Relaxed structures from a DFT study of interstitial N at the coincidence interface of RuAl(110) with N-terminated TiN(111)

They can include metastable forms and reference structures, such as a clean host or a free molecule. Learned potentials proposed many of the starting structures, and made any amorphous part.

A periodic cell (Al78N85Ru78Ti63), relaxed in r2SCAN with the first 68 atoms held:
304
Lattice="-2.9827 8.4365 0 -17.8964 -4.2182 0 0.0428 -0.6317 20.9972" pbc="T T T"
Ti -6.276 -0.769 17.341
Ti -1.321 0.802 17.264
Ti -15.205 1.019 17.34
Ti -4.257 1.421 17.283
Ti -18.213 1.636 17.342
Ti -11.225 5.445 17.327
Ti -3.301 6.458 17.33
Ti -16.229 -4.036 17.393
Ti -11.24 -2.417 17.398
Ti -17.233 -1.185 17.447
Ti -9.238 -0.168 17.371
Ti -12.188 0.432 17.402
Ti -7.21 2.055 17.411
Ti -16.2 3.789 17.416
Ti -5.223 4.242 17.444
Ti -8.235 4.855 17.353
Ti -6.272 7.06 17.384
Ti -14.247 -1.791 17.511
Ti -10.185 2.658 17.452
Ti -13.209 3.204 17.458
Ti -2.273 3.633 17.485
N -17.883 -4.485 18.329
N -19.894 1.172 18.316
N -3.921 3.05 18.325
N -17.866 3.3 18.32
N -6.909 3.782 18.322
N -18.877 -1.853 18.401
N -2.942 0.342 18.428
N -14.887 2.618 18.404
N -9.933 4.431 18.433
N -4.916 5.973 18.383
N -15.898 -2.361 18.492
N -10.828 -0.698 18.526
N -16.986 0.495 18.493
N -5.899 0.877 18.505
N -8.864 1.602 18.53
N -11.845 2.06 18.506
N -12.892 4.904 18.521
N -12.853 -2.908 18.565
N -7.933 -1.406 18.616
N -13.88 -0.031 18.613
N -7.905 6.545 18.618
Ru -12.301 -0.96 19.931
Ru -15.267 -0.964 19.99
Ru -9.402 -0.799 20.03
Ru -6.415 -0.804 19.986
Al -1.974 1.276 20.005
Ru -18.279 -0.886 20.083
Ru -3.489 -0.833 20.1
Al -13.861 1.266 20.127
Ru -9.4 3.31 20.069
Ru -12.399 3.364 20.076
Al -10.833 5.459 20.068
Al -16.813 -3.007 20.161
Al -10.811 -3.02 20.215
Al -19.839 1.221 20.199
Al -16.813 1.253 20.227
Al -10.934 1.277 20.153
Al -7.927 1.266 20.227
Al -4.974 1.277 20.187
Ru -18.278 3.332 20.22
Ru -3.528 3.348 20.229
Ru -15.349 3.351 20.187
Ru -6.46 3.392 20.171
Al -7.901 5.463 20.235
Al -4.966 5.511 20.235
Ru -3.383 7.598 20.181
Al -13.825 -3.034 20.267
Ru -9.458 6.109 1.15
Ru -18.412 -2.341 1.161
Ru -15.411 -2.348 1.213
Ru -12.379 -2.323 1.222
Al -16.87 -0.241 1.239
Al -13.909 -0.248 1.237
Al -10.922 -0.234 1.249
Ru -15.363 1.849 1.175
Ru -12.41 1.844 1.152
Ru -9.442 1.846 1.201
Ru -18.371 1.88 1.201
Ru -6.456 1.877 1.215
Ru -3.457 1.908 1.176
Al -13.861 3.983 1.239
Al -10.915 3.977 1.199
Ru -12.38 6.123 1.178
Ru -6.477 6.108 1.243
Ru -3.48 6.097 1.206
Al -7.906 -0.228 1.268
Al -4.962 -0.217 1.266
Al -2.026 -0.224 1.254
Al -19.903 3.987 1.302
Al -16.863 3.987 1.314
Al -7.974 3.985 1.268
Al -4.988 4.001 1.342
Al -1.939 4 1.255
Al -16.913 -2.322 3.323
Al -13.896 -2.328 3.33
Al -10.889 -2.334 3.323
Ru -18.39 -0.212 3.326
Ru -15.399 -0.219 3.323
Ru -12.397 -0.223 3.316
Ru -9.411 -0.225 3.343
Ru -6.44 -0.217 3.343
Ru -3.476 -0.209 3.35
Al -19.881 1.904 3.327
Al -16.88 1.896 3.319
Al -13.9 1.884 3.31
Al -10.913 1.882 3.303
Al -7.926 1.887 3.333
Al -4.945 1.899 3.331
Al -1.993 1.898 3.315
Ru -15.372 3.997 3.341
Ru -12.395 3.991 3.306
Ru -9.437 3.995 3.32
Al -10.907 6.103 3.317
Al -7.963 6.107 3.324
Al -4.96 6.111 3.339
Ru -0.507 -0.205 3.351
Ru -18.382 4.013 3.36
Ru -6.463 3.998 3.369
Ru -3.458 4.004 3.362
Ru -18.42 -2.304 5.428
Ru -15.387 -2.292 5.434
Ru -12.382 -2.326 5.427
Ru -9.409 -2.325 5.428
Al -16.95 -0.197 5.413
Al -13.849 -0.204 5.4
Al -10.896 -0.21 5.427
Ru -18.395 1.928 5.434
Ru -15.402 1.904 5.442
Ru -12.389 1.909 5.387
Ru -9.399 1.903 5.412
Al -13.879 4.006 5.447
Al -10.912 4.009 5.442
Ru -9.425 6.119 5.438
Ru -6.455 6.126 5.434
Al -7.903 -0.207 5.456
Al -4.964 -0.203 5.463
Al -2.005 -0.196 5.46
Ru -6.428 1.906 5.463
Ru -3.485 1.917 5.468
Al -19.887 4.039 5.451
Al -16.871 4.024 5.455
Al -7.937 4.013 5.452
Al -4.952 4.026 5.463
Al -1.99 4.032 5.466
Ru -3.472 6.137 5.453
Al -16.95 -2.28 7.448
Ru -15.396 -0.159 7.441
Al -13.832 1.914 7.446
Al -10.866 1.896 7.432
Al -13.828 -2.305 7.504
Al -10.859 -2.323 7.524
Ru -12.367 -0.209 7.538
Ru -9.383 -0.217 7.54
Al -7.893 1.91 7.523
Al -2.039 1.927 7.535
Al -19.886 1.962 7.544
Al -16.974 1.965 7.515
Al -10.901 6.115 7.518
Al -7.961 6.12 7.518
Al -4.951 6.146 7.533
Ru -6.416 -0.215 7.639
Ru -3.505 -0.227 7.601
Ru -0.524 -0.184 7.574
Ru -18.418 -0.143 7.595
Al -4.964 1.922 7.589
Ru -15.362 4.008 7.612
Ru -12.396 4.004 7.585
Ru -9.405 4.018 7.57
Ru -18.378 4.077 7.568
Ru -6.428 4.05 7.587
Ru -3.484 4.067 7.633
N -15.375 -0.105 9.389
Al -16.936 -4.278 9.538
Ru -15.483 -2.187 9.489
Al -10.832 -0.256 9.548
Ru -12.253 1.913 9.547
Ru -15.336 1.954 9.507
Ru -12.378 -2.351 9.643
Ru -18.438 -2.245 9.594
Al -7.925 -0.212 9.566
Al -2.058 -0.146 9.564
Ru -9.363 1.857 9.626
Al -10.839 3.985 9.588
Al -7.894 3.986 9.573
Al -2.037 4.041 9.64
Ru -9.346 -2.353 9.698
Al -13.596 -0.183 9.724
Al -5.006 -0.201 9.722
Al -17.157 -0.083 9.747
Ru -6.428 1.943 9.727
Ru -3.449 1.896 9.71
Al -4.914 3.994 9.657
Al -16.948 4.101 9.653
Ru -18.51 2.053 9.752
Al -13.797 3.974 9.759
Ru -9.412 6.051 9.807
Ru -6.44 6.071 9.759
Ru -3.53 6.267 9.894
N -7.932 -1.33 11.169
N -1.946 5.236 11.196
N -7.914 6.603 11.2
N 0.007 -0.34 11.251
N -2.959 0.308 11.264
N -3.991 3.154 11.294
N -17.836 3.346 11.309
N -6.981 3.599 11.275
N -9.936 4.33 11.286
N -5.021 5.876 11.267
N -18.846 -1.67 11.444
N -10.929 -0.782 11.398
N -5.912 0.775 11.353
N -14.88 2.772 11.367
N -12.901 4.854 11.355
N -12.888 -2.998 11.462
N -15.842 -2.333 11.483
N -8.927 1.414 11.468
N -11.919 2.133 11.48
N -13.833 -0.18 11.586
N -16.873 0.375 11.555
Ti -17.505 -2.821 12.348
Ti -13.565 1.57 12.348
Ti -2.634 1.991 12.342
Ti -16.526 2.146 12.294
Ti -5.657 2.542 12.344
Ti -19.5 2.744 12.264
Ti -14.523 -3.438 12.439
Ti -9.565 -1.872 12.415
Ti -7.608 0.344 12.45
Ti -10.616 0.951 12.351
Ti -8.631 3.145 12.384
Ti -3.659 4.759 12.408
Ti -6.607 5.37 12.418
Ti -4.604 7.609 12.385
Ti -12.52 -1.285 12.477
Ti -15.509 -0.66 12.493
Ti -4.62 -0.246 12.47
Ti -11.581 3.771 12.495
Ti -14.533 4.366 12.514
Ti -9.561 5.97 12.458
Ti -18.521 -0.079 12.556
N -1.317 0.823 13.647
N -5.284 4.225 13.641
N -3.289 6.446 13.606
N -6.277 7.031 13.638
N -16.222 -4.031 13.682
N -11.217 -2.399 13.741
N -17.199 -1.223 13.739
N -6.28 -0.799 13.685
N -9.25 -0.199 13.713
N -15.202 1.026 13.726
N -4.292 1.436 13.658
N -18.207 1.651 13.661
N -7.261 2.017 13.68
N -10.236 2.619 13.713
N -13.209 3.216 13.74
N -2.322 3.64 13.674
N -16.202 3.808 13.729
N -8.251 4.829 13.652
N -11.228 5.454 13.687
N -14.205 -1.827 13.774
N -12.21 0.411 13.761
Ti -17.864 -4.555 14.815
Ti -2.98 0.252 14.844
Ti -15.889 -2.32 14.95
Ti -18.897 -1.737 14.898
Ti -7.905 -1.33 14.906
Ti -10.855 -0.733 14.93
Ti -16.864 0.483 14.93
Ti -5.953 0.873 14.889
Ti -19.883 1.106 14.88
Ti -8.913 1.491 14.927
Ti -11.892 2.089 14.941
Ti -14.873 2.687 14.927
Ti -3.945 3.098 14.866
Ti -17.854 3.267 14.874
Ti -6.93 3.704 14.869
Ti -9.901 4.324 14.905
Ti -12.876 4.929 14.946
Ti -4.987 5.927 14.866
Ti -7.941 6.527 14.889
Ti -12.885 -2.924 14.994
Ti -13.851 -0.155 14.964
N -1.647 -0.857 16.047
N -14.529 -3.446 16.133
N -17.535 -2.863 16.071
N -4.619 -0.262 16.105
N -18.541 -0.069 16.11
N -7.592 0.366 16.146
N -2.64 1.968 16.062
N -16.539 2.158 16.115
N -5.617 2.574 16.085
N -19.534 2.787 16.056
N -8.583 3.182 16.114
N -11.555 3.759 16.14
N -3.629 4.772 16.064
N -6.598 5.393 16.081
N -9.568 5.996 16.11
N -9.564 -1.837 16.153
N -12.549 -1.258 16.195
N -15.541 -0.683 16.177
N -10.563 0.971 16.16
N -13.542 1.541 16.151
N -14.521 4.352 16.159

A periodic cell (Al78N85Ru78Ti63), relaxed in r2SCAN with the first 68 atoms held:
304
Lattice="-2.9827 8.4365 0 -17.8964 -4.2182 0 0.0428 -0.6317 20.9972" pbc="T T T"
Ti -6.276 -0.769 17.341
Ti -1.321 0.802 17.264
Ti -15.205 1.019 17.34
Ti -4.257 1.421 17.283
Ti -18.213 1.636 17.342
Ti -11.225 5.445 17.327
Ti -3.301 6.458 17.33
Ti -16.229 -4.036 17.393
Ti -11.24 -2.417 17.398
Ti -17.233 -1.185 17.447
Ti -9.238 -0.168 17.371
Ti -12.188 0.432 17.402
Ti -7.21 2.055 17.411
Ti -16.2 3.789 17.416
Ti -5.223 4.242 17.444
Ti -8.235 4.855 17.353
Ti -6.272 7.06 17.384
Ti -14.247 -1.791 17.511
Ti -10.185 2.658 17.452
Ti -13.209 3.204 17.458
Ti -2.273 3.633 17.485
N -17.883 -4.485 18.329
N -19.894 1.172 18.316
N -3.921 3.05 18.325
N -17.866 3.3 18.32
N -6.909 3.782 18.322
N -18.877 -1.853 18.401
N -2.942 0.342 18.428
N -14.887 2.618 18.404
N -9.933 4.431 18.433
N -4.916 5.973 18.383
N -15.898 -2.361 18.492
N -10.828 -0.698 18.526
N -16.986 0.495 18.493
N -5.899 0.877 18.505
N -8.864 1.602 18.53
N -11.845 2.06 18.506
N -12.892 4.904 18.521
N -12.853 -2.908 18.565
N -7.933 -1.406 18.616
N -13.88 -0.031 18.613
N -7.905 6.545 18.618
Ru -12.301 -0.96 19.931
Ru -15.267 -0.964 19.99
Ru -9.402 -0.799 20.03
Ru -6.415 -0.804 19.986
Al -1.974 1.276 20.005
Ru -18.279 -0.886 20.083
Ru -3.489 -0.833 20.1
Al -13.861 1.266 20.127
Ru -9.4 3.31 20.069
Ru -12.399 3.364 20.076
Al -10.833 5.459 20.068
Al -16.813 -3.007 20.161
Al -10.811 -3.02 20.215
Al -19.839 1.221 20.199
Al -16.813 1.253 20.227
Al -10.934 1.277 20.153
Al -7.927 1.266 20.227
Al -4.974 1.277 20.187
Ru -18.278 3.332 20.22
Ru -3.528 3.348 20.229
Ru -15.349 3.351 20.187
Ru -6.46 3.392 20.171
Al -7.901 5.463 20.235
Al -4.966 5.511 20.235
Ru -3.383 7.598 20.181
Al -13.825 -3.034 20.267
Ru -9.466 6.092 1.148
Ru -18.411 -2.371 1.171
Ru -15.412 -2.371 1.219
Ru -12.384 -2.344 1.226
Al -16.875 -0.266 1.245
Al -13.911 -0.27 1.241
Ru -15.363 1.823 1.176
Ru -12.414 1.825 1.153
Ru -9.45 1.828 1.202
Ru -18.373 1.854 1.205
Ru -6.459 1.86 1.216
Ru -3.455 1.891 1.185
Al -13.865 3.964 1.24
Al -10.923 3.959 1.199
Ru -12.386 6.105 1.181
Ru -6.477 6.088 1.244
Ru -3.478 6.073 1.216
Al -10.932 -0.252 1.258
Al -7.916 -0.244 1.27
Al -4.966 -0.234 1.269
Al -2.025 -0.247 1.271
Al -19.904 3.958 1.317
Al -16.862 3.961 1.314
Al -7.981 3.967 1.269
Al -1.935 3.974 1.279
Al -4.982 3.979 1.355
Al -16.91 -2.385 3.334
Al -13.899 -2.38 3.34
Al -10.897 -2.372 3.327
Ru -15.398 -0.274 3.339
Ru -12.416 -0.266 3.337
Ru -9.43 -0.261 3.349
Ru -6.456 -0.248 3.344
Al -16.867 1.844 3.313
Al -13.899 1.84 3.31
Al -10.939 1.842 3.317
Al -7.946 1.853 3.331
Al -4.947 1.866 3.343
Al -1.984 1.85 3.342
Ru -15.37 3.953 3.344
Ru -12.406 3.951 3.312
Ru -9.461 3.955 3.319
Al -10.923 6.07 3.317
Al -7.992 6.072 3.306
Ru -18.365 -0.272 3.357
Ru -3.488 -0.246 3.357
Al -19.861 1.847 3.356
Ru -18.369 3.951 3.366
Ru -6.48 3.96 3.366
Ru -3.455 3.97 3.4
Al -4.969 6.068 3.354
Ru -3.485 8.161 3.387
Ru -15.384 -2.393 5.443
Ru -12.387 -2.385 5.434
Ru -9.43 -2.381 5.434
Al -10.926 -0.266 5.444
Ru -18.332 1.826 5.449
Ru -15.383 1.832 5.438
Ru -12.428 1.842 5.421
Ru -9.433 1.845 5.412
Al -10.947 3.946 5.45
Al -7.979 3.951 5.443
Ru -9.456 6.064 5.436
Ru -6.511 6.07 5.409
Ru -18.385 -2.405 5.477
Al -16.881 -0.296 5.481
Al -13.902 -0.282 5.455
Al -7.928 -0.263 5.46
Al -2.04 -0.258 5.46
Al -4.99 -0.246 5.463
Ru -6.459 1.85 5.461
Ru -3.485 1.873 5.504
Al -19.832 3.939 5.457
Al -16.844 3.946 5.466
Al -13.892 3.944 5.462
Al -1.928 3.933 5.481
Al -4.998 3.954 5.462
Ru -3.464 6.047 5.495
Al -10.907 1.827 7.447
Al -16.889 -2.416 7.517
Al -13.846 -2.371 7.494
Al -10.875 -2.383 7.533
Ru -9.421 -0.281 7.542
Al -13.941 1.822 7.531
Al -7.943 1.825 7.515
Al -10.933 6.046 7.523
Al -8.028 6.053 7.522
Al -5.281 6.067 7.516
Ru -15.385 -0.292 7.599
Ru -12.4 -0.267 7.582
Ru -6.445 -0.279 7.642
Ru -3.544 -0.262 7.615
Ru -0.505 -0.305 7.56
Al -19.528 1.832 7.598
Al -16.831 1.826 7.55
Al -1.992 1.822 7.57
Al -5.008 1.853 7.589
Ru -12.431 3.921 7.61
Ru -9.454 3.945 7.572
Ru -6.491 3.943 7.582
Ru -18.319 3.959 7.598
Ru -15.35 3.952 7.627
Ru -3.472 3.951 7.648
N -3.45 6.03 7.632
Ru -18.38 -0.302 7.662
Ru -18.35 -2.509 9.634
Ru -15.412 -2.389 9.602
Ru -12.441 -2.408 9.627
Al -16.88 -0.351 9.585
Al -13.881 -0.256 9.604
Al -10.88 -0.325 9.563
Al -7.966 -0.285 9.553
Al -2.114 -0.252 9.587
Ru -12.318 1.838 9.569
Ru -9.4 1.787 9.629
Al -19.848 3.927 9.56
Al -10.883 3.909 9.617
Al -7.971 3.898 9.568
Al -4.982 3.854 9.642
Ru -9.387 -2.422 9.688
Al -5.036 -0.27 9.742
Ru -15.44 1.843 9.723
Ru -3.449 1.836 9.694
Ru -6.474 1.858 9.728
Al -16.876 3.968 9.651
Al -1.895 3.847 9.769
Al -13.862 3.906 9.792
Ru -6.521 5.946 9.779
Ru -9.461 5.997 9.816
Ru -3.7 6.054 9.808
Ru -18.358 1.877 9.872
N -17.857 -4.451 11.234
N -7.943 -1.343 11.184
N -19.841 1.032 11.218
N -6.974 3.628 11.246
N -7.933 6.624 11.182
N -2.971 0.311 11.273
N -16.764 0.508 11.28
N -4.008 3.141 11.287
N -17.84 3.369 11.312
N -9.947 4.333 11.294
N -5.031 5.941 11.278
N -18.86 -1.581 11.352
N -10.928 -0.766 11.42
N -5.913 0.781 11.376
N -14.864 2.85 11.397
N -12.899 4.865 11.373
N -12.879 -2.957 11.477
N -15.878 -2.291 11.483
N -13.848 -0.182 11.488
N -8.937 1.432 11.479
N -11.92 2.165 11.472
Ti -13.571 1.581 12.302
Ti -2.65 2.012 12.337
Ti -16.514 2.183 12.335
Ti -5.661 2.558 12.348
Ti -19.492 2.799 12.307
Ti -3.644 4.812 12.343
Ti -14.531 -3.393 12.411
Ti -17.557 -2.777 12.381
Ti -9.573 -1.85 12.416
Ti -7.61 0.356 12.436
Ti -10.62 0.968 12.351
Ti -8.629 3.159 12.384
Ti -6.592 5.39 12.448
Ti -4.592 7.635 12.392
Ti -12.543 -1.243 12.473
Ti -15.531 -0.637 12.47
Ti -4.623 -0.229 12.474
Ti -18.546 -0.017 12.472
Ti -11.582 3.788 12.522
Ti -14.52 4.412 12.53
Ti -9.572 5.979 12.463
N -1.314 0.863 13.634
N -18.189 1.677 13.631
N -2.299 3.67 13.643
N -5.277 4.24 13.636
N -3.288 6.469 13.6
N -6.276 7.051 13.646
N -16.224 -3.998 13.674
N -14.212 -1.796 13.748
N -17.197 -1.16 13.703
N -6.28 -0.79 13.689
N -9.248 -0.186 13.717
N -12.222 0.434 13.741
N -15.203 1.057 13.697
N -4.286 1.451 13.655
N -7.261 2.03 13.678
N -10.236 2.631 13.717
N -13.212 3.231 13.745
N -16.203 3.845 13.739
N -8.254 4.841 13.655
N -11.228 5.468 13.697
N -11.217 -2.375 13.753
Ti -17.868 -4.531 14.817
Ti -2.964 0.271 14.836
Ti -3.941 3.125 14.848
Ti -15.885 -2.295 14.936
Ti -18.871 -1.704 14.872
Ti -7.905 -1.321 14.909
Ti -10.86 -0.72 14.932
Ti -13.872 -0.127 14.941
Ti -16.872 0.508 14.901
Ti -5.945 0.887 14.887
Ti -19.871 1.131 14.854
Ti -8.913 1.503 14.924
Ti -11.903 2.097 14.94
Ti -14.861 2.702 14.928
Ti -17.854 3.301 14.869
Ti -6.935 3.715 14.874
Ti -9.895 4.331 14.912
Ti -4.978 5.936 14.864
Ti -7.936 6.535 14.89
Ti -12.891 -2.898 14.982
Ti -12.873 4.946 14.956
N -1.641 -0.847 16.045
N -2.633 1.986 16.05
N -14.533 -3.429 16.129
N -17.538 -2.845 16.065
N -4.616 -0.253 16.102
N -18.539 -0.053 16.1
N -7.59 0.374 16.145
N -13.547 1.551 16.15
N -16.542 2.171 16.108
N -5.605 2.585 16.079
N -19.531 2.799 16.051
N -8.582 3.186 16.117
N -11.557 3.765 16.141
N -3.621 4.783 16.057
N -6.591 5.399 16.079
N -9.564 6.004 16.112
N -9.566 -1.828 16.157
N -12.555 -1.246 16.191
N -15.547 -0.67 16.168
N -10.563 0.978 16.16
N -14.529 4.364 16.157

A periodic cell (Al78N85Ru78Ti63), relaxed in r2SCAN with the first 68 atoms held:
304
Lattice="-2.9827 8.4365 0 -17.8964 -4.2182 0 0.0428 -0.6317 20.9972" pbc="T T T"
Ti -6.276 -0.769 17.341
Ti -1.321 0.802 17.264
Ti -15.205 1.019 17.34
Ti -4.257 1.421 17.283
Ti -18.213 1.636 17.342
Ti -11.225 5.445 17.327
Ti -3.301 6.458 17.33
Ti -16.229 -4.036 17.393
Ti -11.24 -2.417 17.398
Ti -17.233 -1.185 17.447
Ti -9.238 -0.168 17.371
Ti -12.188 0.432 17.402
Ti -7.21 2.055 17.411
Ti -16.2 3.789 17.416
Ti -5.223 4.242 17.444
Ti -8.235 4.855 17.353
Ti -6.272 7.06 17.384
Ti -14.247 -1.791 17.511
Ti -10.185 2.658 17.452
Ti -13.209 3.204 17.458
Ti -2.273 3.633 17.485
N -17.883 -4.485 18.329
N -19.894 1.172 18.316
N -3.921 3.05 18.325
N -17.866 3.3 18.32
N -6.909 3.782 18.322
N -18.877 -1.853 18.401
N -2.942 0.342 18.428
N -14.887 2.618 18.404
N -9.933 4.431 18.433
N -4.916 5.973 18.383
N -15.898 -2.361 18.492
N -10.828 -0.698 18.526
N -16.986 0.495 18.493
N -5.899 0.877 18.505
N -8.864 1.602 18.53
N -11.845 2.06 18.506
N -12.892 4.904 18.521
N -12.853 -2.908 18.565
N -7.933 -1.406 18.616
N -13.88 -0.031 18.613
N -7.905 6.545 18.618
Ru -12.301 -0.96 19.931
Ru -15.267 -0.964 19.99
Ru -9.402 -0.799 20.03
Ru -6.415 -0.804 19.986
Al -1.974 1.276 20.005
Ru -18.279 -0.886 20.083
Ru -3.489 -0.833 20.1
Al -13.861 1.266 20.127
Ru -9.4 3.31 20.069
Ru -12.399 3.364 20.076
Al -10.833 5.459 20.068
Al -16.813 -3.007 20.161
Al -10.811 -3.02 20.215
Al -19.839 1.221 20.199
Al -16.813 1.253 20.227
Al -10.934 1.277 20.153
Al -7.927 1.266 20.227
Al -4.974 1.277 20.187
Ru -18.278 3.332 20.22
Ru -3.528 3.348 20.229
Ru -15.349 3.351 20.187
Ru -6.46 3.392 20.171
Al -7.901 5.463 20.235
Al -4.966 5.511 20.235
Ru -3.383 7.598 20.181
Al -13.825 -3.034 20.267
Ru -18.407 -2.362 1.163
Ru -15.409 -2.362 1.215
Ru -12.384 -2.335 1.222
Al -16.871 -0.257 1.24
Al -13.908 -0.26 1.241
Ru -15.363 1.831 1.178
Ru -12.412 1.834 1.156
Ru -9.444 1.836 1.211
Ru -18.368 1.861 1.202
Ru -6.456 1.852 1.221
Ru -3.452 1.886 1.176
Al -13.865 3.971 1.239
Al -10.914 3.964 1.213
Ru -12.381 6.112 1.18
Ru -9.459 6.093 1.155
Ru -6.476 6.086 1.242
Ru -3.471 6.076 1.203
Al -10.93 -0.244 1.259
Al -7.909 -0.242 1.286
Al -4.964 -0.237 1.279
Al -2.021 -0.246 1.252
Al -19.895 3.966 1.301
Al -16.863 3.969 1.312
Al -7.976 3.965 1.284
Al -4.982 3.975 1.342
Al -1.927 3.977 1.259
Al -16.907 -2.364 3.319
Al -13.9 -2.361 3.332
Al -10.912 -2.36 3.314
Ru -18.369 -0.254 3.345
Ru -15.4 -0.254 3.333
Ru -3.455 -0.251 3.347
Ru -12.416 -0.246 3.338
Al -19.859 1.86 3.333
Al -16.879 1.859 3.319
Al -13.902 1.857 3.315
Al -10.933 1.863 3.328
Al -7.931 1.853 3.349
Al -4.934 1.852 3.339
Al -1.972 1.857 3.321
Ru -15.381 3.965 3.341
Ru -12.412 3.965 3.311
Al -10.921 6.076 3.334
Al -7.951 6.07 3.335
Al -4.931 6.066 3.316
Ru -3.473 8.188 3.347
Ru -6.44 -0.271 3.374
Ru -9.434 -0.249 3.354
Ru -18.376 3.97 3.363
Ru -9.442 3.982 3.354
Ru -6.446 3.95 3.371
Ru -3.438 3.956 3.359
Ru -18.383 -2.364 5.444
Ru -15.397 -2.37 5.426
Ru -12.407 -2.363 5.43
Ru -9.465 -2.366 5.417
Ru -15.406 1.853 5.441
Ru -12.44 1.86 5.431
Ru -9.424 1.876 5.439
Al -7.891 3.94 5.443
Al -10.979 3.956 5.445
Ru -6.393 6.06 5.403
Ru -3.444 6.065 5.445
Al -16.891 -0.259 5.468
Al -13.914 -0.258 5.452
Al -4.903 -0.262 5.46
Al -1.966 -0.256 5.455
Al -10.932 -0.237 5.453
Al -7.958 -0.248 5.457
Ru -6.412 1.817 5.482
Ru -18.366 1.855 5.455
Ru -3.442 1.852 5.473
Al -4.913 3.94 5.457
Al -19.869 3.961 5.453
Al -16.862 3.967 5.465
Al -13.914 3.959 5.458
Al -1.96 3.963 5.475
Ru -9.425 6.068 5.476
Al -16.904 -2.372 7.488
Al -13.88 -2.36 7.487
Al -10.94 -2.354 7.538
Al -13.973 1.833 7.535
Al -7.898 1.838 7.52
Al -10.923 1.859 7.465
Al -11.252 6.044 7.544
Al -7.618 6.036 7.496
Al -4.886 6.052 7.538
Ru -15.409 -0.261 7.588
Ru -3.438 -0.272 7.617
Ru -0.49 -0.285 7.569
Ru -18.395 -0.233 7.623
Ru -12.422 -0.241 7.583
Ru -9.429 -0.236 7.564
Al -4.903 1.831 7.582
Al -19.847 1.857 7.552
Al -16.899 1.859 7.554
Al -1.972 1.855 7.557
Ru -12.472 3.919 7.623
Ru -9.415 3.941 7.553
Ru -6.371 3.933 7.574
Ru -18.358 3.962 7.574
Ru -15.379 3.962 7.626
Ru -3.432 3.977 7.64
N -9.442 6.05 7.589
Ru -6.397 -0.293 7.65
Al -19.883 3.996 9.527
Ru -18.356 -2.403 9.628
Ru -15.443 -2.36 9.585
Ru -12.472 -2.39 9.62
Al -16.911 -0.292 9.57
Al -10.905 -0.277 9.562
Al -7.96 -0.265 9.596
Al -13.91 -0.242 9.599
Al -2.002 -0.232 9.605
Ru -9.383 1.832 9.609
Ru -12.342 1.859 9.585
Al -10.912 3.931 9.615
Al -7.833 3.873 9.55
Al -4.868 3.893 9.64
Al -16.92 3.987 9.634
Ru -6.399 1.82 9.677
Ru -3.404 1.822 9.72
Ru -15.466 1.862 9.724
Al -1.944 3.91 9.687
Ru -9.288 5.917 9.722
Ru -9.426 -2.36 9.757
Al -4.926 -0.266 9.764
Ru -18.45 1.931 9.819
Al -13.897 3.937 9.813
Ru -6.384 5.971 9.782
Ru -3.503 6.134 9.865
N -0.024 -0.297 11.209
N -1.963 5.239 11.187
N -7.933 6.609 11.182
N -8.019 -1.29 11.252
N -2.973 0.292 11.272
N -16.758 0.504 11.289
N -4.002 3.133 11.293
N -17.848 3.353 11.306
N -6.966 3.598 11.276
N -9.932 4.359 11.26
N -4.988 5.905 11.286
N -18.861 -1.617 11.386
N -10.931 -0.766 11.408
N -5.917 0.784 11.375
N -14.869 2.847 11.4
N -12.917 4.864 11.394
N -12.871 -2.964 11.48
N -15.884 -2.306 11.477
N -13.848 -0.18 11.484
N -8.937 1.443 11.47
N -11.926 2.172 11.479
Ti -10.62 0.977 12.343
Ti -13.575 1.579 12.315
Ti -2.64 2.001 12.342
Ti -19.505 2.787 12.286
Ti -14.535 -3.405 12.398
Ti -17.548 -2.792 12.392
Ti -9.576 -1.84 12.446
Ti -7.621 0.352 12.442
Ti -16.516 2.177 12.351
Ti -5.66 2.552 12.357
Ti -8.637 3.169 12.382
Ti -3.655 4.773 12.405
Ti -6.602 5.373 12.435
Ti -9.576 6.003 12.418
Ti -4.614 7.624 12.411
Ti -12.544 -1.248 12.468
Ti -15.531 -0.642 12.456
Ti -4.633 -0.233 12.488
Ti -18.546 -0.027 12.461
Ti -11.597 3.801 12.515
Ti -14.533 4.404 12.549
N -1.319 0.848 13.641
N -18.198 1.669 13.629
N -5.28 4.232 13.641
N -8.26 4.847 13.646
N -3.288 6.459 13.608
N -6.279 7.037 13.643
N -16.228 -4.009 13.668
N -14.216 -1.801 13.745
N -17.202 -1.169 13.692
N -6.287 -0.787 13.688
N -9.261 -0.175 13.73
N -12.225 0.433 13.74
N -15.206 1.051 13.697
N -4.288 1.443 13.664
N -7.269 2.028 13.688
N -10.238 2.635 13.714
N -13.211 3.231 13.748
N -2.298 3.66 13.65
N -16.21 3.841 13.739
N -11.233 5.472 13.697
N -11.231 -2.373 13.763
Ti -17.87 -4.541 14.819
Ti -2.97 0.264 14.844
Ti -15.887 -2.302 14.933
Ti -18.882 -1.708 14.868
Ti -7.906 -1.319 14.912
Ti -10.873 -0.718 14.938
Ti -13.878 -0.127 14.936
Ti -16.872 0.497 14.898
Ti -5.953 0.885 14.895
Ti -19.866 1.123 14.86
Ti -8.918 1.507 14.931
Ti -11.901 2.101 14.936
Ti -14.864 2.698 14.933
Ti -3.944 3.112 14.859
Ti -17.861 3.299 14.863
Ti -6.929 3.716 14.874
Ti -9.898 4.338 14.902
Ti -4.981 5.931 14.868
Ti -7.941 6.534 14.884
Ti -12.898 -2.9 14.982
Ti -12.885 4.945 14.967
N -1.644 -0.85 16.049
N -14.54 -3.432 16.129
N -17.538 -2.848 16.062
N -4.619 -0.256 16.104
N -18.539 -0.056 16.1
N -7.593 0.374 16.148
N -13.548 1.548 16.149
N -2.632 1.981 16.055
N -16.544 2.166 16.106
N -5.608 2.583 16.083
N -19.532 2.795 16.052
N -8.584 3.191 16.114
N -11.557 3.767 16.139
N -3.621 4.78 16.059
N -6.596 5.399 16.082
N -9.567 6.004 16.111
N -9.569 -1.827 16.158
N -12.56 -1.246 16.192
N -15.549 -0.673 16.166
N -10.566 0.98 16.161
N -14.533 4.363 16.16
